Relaxed point defects in BaRuO3 (R-3m)

Each is one defect in a periodic cell, named by the atoms that it adds and removes. Nearby atoms may have rearranged, and its site needn't be the most stable one. Unless it was free, the lattice is the bulk crystal's, which may come from another functional.

One O vacancy (Ba12O35Ru12, net moment 7.9 μB), relaxed in r2SCAN:
59
Lattice="-5.7704 3.3668 -7.1828 5.74 3.314 14.3656 8.6107 4.9714 -0.0004" pbc="T T T"
Ba 2.854 8.326 -7.163
Ru 0 6.657 -6.069
O 4.333 7.476 -4.853
O 0.042 5.116 -4.76
O 1.34 7.409 -4.752
Ba -2.891 5.022 -4.67
Ru 5.675 6.667 -3.551
Ru -0.003 6.668 -3.485
Ba -0.041 3.279 -2.499
O -2.931 3.247 -2.306
O 4.302 5.943 -2.291
Ru 0.044 6.642 -1.085
Ru 5.745 6.644 -1.052
O -1.372 2.485 -0.05
O 0.124 4.936 -0.127
O 1.548 7.414 -0.121
Ba -2.866 5.027 0.006
O 5.784 4.952 0.014
O 1.501 2.425 0.101
Ba 2.929 4.957 0.129
O 4.398 7.481 0.106
Ru 0.017 3.332 1.069
Ru 2.872 8.312 1.072
O 1.355 4.107 2.348
O 4.413 4.074 2.309
O 2.851 6.76 2.335
O 7.233 9.128 2.26
O 8.582 6.776 2.373
Ba -0.041 6.665 2.526
Ba 5.711 6.667 2.522
Ru 8.575 8.338 3.586
Ba 2.852 4.988 4.731
Ba 8.624 5.056 4.679
O 1.346 2.564 4.84
O -0.048 4.897 4.844
O 4.163 7.546 4.825
O 7.203 7.586 4.848
O 4.372 2.568 4.899
O 5.69 4.884 4.906
O 1.491 7.546 4.859
Ru 2.849 8.34 6.115
Ru 8.603 8.296 6.104
O 1.46 4.146 7.182
O 2.899 6.631 7.16
Ba 5.733 6.631 7.188
O 8.634 6.604 7.153
O 4.336 9.129 7.179
O 7.199 9.124 7.249
O 4.331 4.134 7.337
Ru 2.854 5.005 8.286
O 7.259 5.746 9.49
O 4.179 5.769 9.582
O 9.914 5.792 9.562
Ba 8.627 8.298 9.583
O 11.45 8.433 9.577
Ru 8.582 4.987 10.787
Ba 11.445 6.647 11.913
O 4.202 4.185 12.045
O 8.537 6.581 12.082
